Crystal record: Ni2Co3RuSi4 (Fmm2)

This crystal was modelled from NiCo2Ge2 (Pmma; itself a constructed crystal) by replacing Ge by Si, then replacing 25% of the Co by Ru in an ordered pattern, then rearranging the Ru and Co atoms into a pattern of space group Fmm2.

Method
VASP relaxed the cell in r2SCAN, with PBE PAW potentials (Si, Co, Ni, Ru_pv), a 450 eV cutoff, Gaussian smearing of 0.1 eV. A copy was also relaxed with PBEsol (VASP) and the machine-learned potential SevenNet-0.

Computing times, on virtual CPUs of a shared Intel Xeon server
Method | k-points | One run
r2SCAN (VASP) | 5×5×5 | not given
r2SCAN (GPAW) | 5×5×5 | 46 min on 8 CPUs
PBEsol (VASP) | 5×5×5 | not given
OFR2 (VASP) | 5×5×5 | not given
SevenNet-0 | n/a | under 1 s on 1 CPU
One run is the wall time to compute the 20-atom cell from scratch, at fixed geometry with those k-points, plus any analysis of its bands, orbitals and charges, which differs between methods.

The properties listed below are for a state with no moment on Co or Ni. The density of states is a broadened average over interpolated bands, and can be 20% or more from the value at the Fermi level itself.

Properties
Formation energy (eV/atom): r2SCAN gives −0.348, PBEsol gives −0.498, SevenNet-0 gives −0.454
Volume per atom (Å³): r2SCAN gives 11.96, PBEsol gives 11.87, SevenNet-0 gives 12.23
Density of states within 0.4 eV of E_F (states/eV per atom): r2SCAN gives 0.61, PBEsol gives 0.68

It has no band gap in r2SCAN, and the states at the Fermi level are mainly Co d and Ni d.

Stability
At 0 K, SevenNet-0 finds it unstable, with imaginary vibration at the zone centre (down to 75i cm⁻¹). In r2SCAN another ordering, of space group C2/m, lies 20 meV/atom lower.

Structure
The crystal is orthorhombic, Fmm2 (No. 42), with a = 7.421 Å, b = 9.982 Å, c = 12.916 Å. Its sites are Ru 8c (0, 0.131, 0.1251); Co 8c (0, 0.381, 0.1248), 8c (0, 0.270, 0.2966), 4a (0, 0, 0.4596), 4a (0, 0, 0.9482); Ni 16e (0.238, 0.125, 0.3742); Si 8c (0, 0.242, 0.4684), 4a (0, 0, 0.2858), 4a (0, 0, 0.7758), 8b (1/4, 1/4, 0.1985), 8d (0.253, 0, 0.0536).